Relaxed point defects in Sc7O6N3 (P-31m)

Each is one defect in a periodic cell, named by the atoms that it adds and removes. Nearby atoms may have rearranged, and its site needn't be the most stable one. Unless it was free, the lattice is the bulk crystal's, which may come from another functional.

One N vacancy (N23O48Sc56), relaxed in r2SCAN:
127
Lattice="5.4706 9.4753 0 0 -18.9507 0 -5.4706 -9.4753 -15.1071" pbc="T T T"
O -3.566 -22.233 -13.721
O -3.807 -18.951 -13.727
O -0.822 -17.527 -13.679
O -3.566 -15.668 -13.721
O -1.06 -14.221 -13.721
O -3.567 -12.772 -13.727
O -0.845 -10.922 -13.721
O -3.827 -9.475 -13.679
O -0.845 -8.028 -13.721
O -3.567 -6.179 -13.727
O -1.06 -4.729 -13.721
O -0.822 -1.423 -13.679
Sc -1.959 -18.951 -12.729
Sc -4.491 -11.172 -12.729
Sc -4.491 -7.779 -12.729
Sc -4.564 -20.56 -12.645
Sc -4.564 -17.342 -12.645
Sc -1.806 -15.823 -12.624
Sc 0.888 -14.194 -12.645
Sc -1.795 -12.623 -12.645
Sc -1.859 -9.475 -12.624
Sc -1.795 -6.328 -12.645
Sc 0.888 -4.757 -12.645
Sc -1.806 -3.128 -12.624
N -2.73 -20.527 -11.33
N -2.73 -17.375 -11.33
N 0 -15.798 -11.33
N -2.735 -14.213 -11.33
N 0 -12.634 -11.33
N -2.741 -11.051 -11.33
N 0 -9.475 -11.33
N -2.741 -7.899 -11.33
N 0 -6.317 -11.33
N -2.735 -4.738 -11.33
N 0 -3.152 -11.33
Sc -3.612 -18.951 -10.036
Sc -0.888 -14.194 -10.016
Sc 1.795 -12.623 -10.016
Sc -0.907 -11.084 -10.016
Sc -0.907 -7.866 -10.016
Sc 1.795 -6.328 -10.016
Sc -0.888 -4.757 -10.016
Sc 1.806 -3.128 -10.036
Sc 1.806 3.128 -10.036
Sc -0.98 -17.254 -9.932
Sc -3.512 -9.475 -9.932
Sc -0.98 -1.697 -9.932
O -1.644 -18.951 -8.982
O 0.822 -1.423 -8.982
O 0.822 1.423 -8.982
O -1.903 -15.654 -8.934
O 1.06 -14.221 -8.94
O -1.905 -12.758 -8.94
O 0.845 -10.922 -8.94
O -1.664 -9.475 -8.934
O 0.845 -8.028 -8.94
O -1.905 -6.193 -8.94
O 1.06 -4.729 -8.94
O -1.903 -3.297 -8.934
Sc 0.03 -9.475 -7.54
Sc 2.72 -4.712 -7.54
Sc 0 0 -7.544
Sc 2.72 4.712 -7.54
O -0.831 -17.511 -6.19
O -1.074 -14.209 -6.179
O 1.901 -12.776 -6.179
O -0.827 -10.916 -6.179
O 1.673 -9.475 -6.177
O -0.827 -8.034 -6.179
O 1.901 -6.174 -6.179
O -1.074 -4.742 -6.179
O 1.899 -3.289 -6.177
O -0.831 -1.44 -6.19
O 1.663 0 -6.19
O 1.899 3.289 -6.177
Sc -1.813 -15.811 -5.094
Sc 0.883 -14.213 -5.087
Sc -1.809 -12.609 -5.087
Sc 0.926 -11.079 -5.087
Sc 3.622 -9.475 -5.087
Sc 0.926 -7.871 -5.087
Sc -1.809 -6.342 -5.087
Sc 0.883 -4.737 -5.087
Sc -1.813 -3.139 -5.094
Sc 0.924 -1.601 -5.087
Sc 3.625 0 -5.094
Sc 0.924 1.601 -5.087
N 0 -15.794 -3.777
N 0 -12.634 -3.777
N 2.737 -11.054 -3.777
N 0 -9.475 -3.777
N 2.737 -7.897 -3.777
N 0 -6.317 -3.777
N 2.735 -4.738 -3.777
N 0 -3.157 -3.777
N 2.734 -1.578 -3.777
N 0 0 -3.777
N 2.734 1.578 -3.777
N 2.735 4.738 -3.777
Sc -0.883 -14.213 -2.467
Sc 1.809 -12.609 -2.467
Sc 1.846 -9.475 -2.46
Sc 4.546 -7.874 -2.466
Sc 1.809 -6.342 -2.467
Sc -0.883 -4.737 -2.467
Sc 1.813 -3.139 -2.46
Sc 4.544 -1.604 -2.467
Sc 1.849 0 -2.466
Sc 4.544 1.604 -2.467
Sc 1.813 3.139 -2.46
Sc 4.546 7.874 -2.466
O 1.074 -14.209 -1.374
O 0.827 -10.916 -1.374
O 3.808 -9.475 -1.364
O 0.827 -8.034 -1.374
O 3.572 -6.186 -1.377
O 1.074 -4.742 -1.374
O 3.57 -3.301 -1.374
O 0.831 -1.44 -1.364
O 3.798 0 -1.377
O 0.831 1.44 -1.364
O 3.57 3.301 -1.374
O 3.572 6.186 -1.377
Sc 2.75 -4.763 -0.014
Sc 0 0 -0.009
Sc 5.441 0 -0.014
Sc 2.75 4.763 -0.014
